Relaxed structures: AuZn3 with Co on 2 of 8 Au sites and Sn on 7 of 24 Zn sites

The cell and atoms relaxed within their starting symmetry. The learned potential PET-MAD chose the sites of any additives.

The crystal (Au6Co2Sn7Zn17), relaxed in r2SCAN:
32
Lattice="8.4307 0.7199 0.067 0.6897 8.6476 -0.0515 0.0782 -0.0299 7.7607" pbc="T T T"
Zn 7.324 5.933 0.139
Zn 1.711 2.495 0.313
Sn 2.266 6.951 0.409
Sn 7.054 8.918 0.906
Zn 3.467 0.395 1.479
Zn 5.64 4.29 1.505
Zn 2.613 4.557 1.814
Au 8.461 4.508 2.115
Zn 4.538 6.448 2.163
Sn 0.325 0.963 2.382
Zn 4.177 2.544 2.62
Zn 8.482 7.052 2.576
Zn 6.604 5.583 3.642
Au 7.208 9.112 3.759
Au 2.631 0.727 3.942
Zn 6.562 3.123 3.923
Zn 1.922 3.329 3.916
Co 4.262 4.709 3.888
Sn 2.395 6.642 3.912
Sn 5.201 7.541 4.869
Zn 4.393 2.349 5.134
Zn 0.744 1.628 5.611
Au 8.311 4.799 5.57
Sn 8.675 7.685 5.966
Zn 5.657 4.691 6.144
Zn 6.673 1.581 6.166
Sn 2.795 4.574 6.258
Zn 2.77 0.511 6.661
Co 0.28 0.322 7.601
Au 5.152 7.137 7.55
Au 4.546 2.406 7.74
Zn 7.557 3.272 7.738
